Relaxed crystal structures

ZrTa2AlC2 (P63/mmc), relaxed in r2SCAN:
{"group": "P6_3/mmc", "cell": {"a": 3.163, "c": 19.276}, "sites": [["Zr", "2a", 0, 0, 0], ["Ta", "4f", "1/3", "2/3", 0.1361], ["Al", "2b", 0, 0, 0.25], ["C", "4f", "1/3", "2/3", 0.5756]]}

Ta2Cr2C3 (R-3m), no spin, relaxed in r2SCAN:
{"group": "R-3m", "cell": {"a": 3.033, "c": 28.242}, "sites": [["Ta", "6c", 0, 0, 0.2852], ["Cr", "6c", 0, 0, 0.1276], ["C", "3a", 0, 0, 0], ["C", "6c", 0, 0, 0.4292]]}

Ti2Ta2C3 (C2/m), relaxed in r2SCAN:
{"group": "C2/m", "cell": {"a": 10.37, "b": 3.117, "c": 5.326, "beta": 101.69}, "sites": [["Ti", "4i", 0.1375, 0, 0.3663], ["Ta", "4i", 0.377, 0, 0.1182], ["C", "2a", 0, 0, 0], ["C", "4i", 0.2496, 0, 0.7477]]}

Ti2Ta2C3 (R-3m), relaxed in r2SCAN:
{"group": "R-3m", "cell": {"a": 3.101, "c": 29.572}, "sites": [["Ti", "6c", 0, 0, 0.2925], ["Ta", "6c", 0, 0, 0.1255], ["C", "3a", 0, 0, 0], ["C", "6c", 0, 0, 0.4186]]}
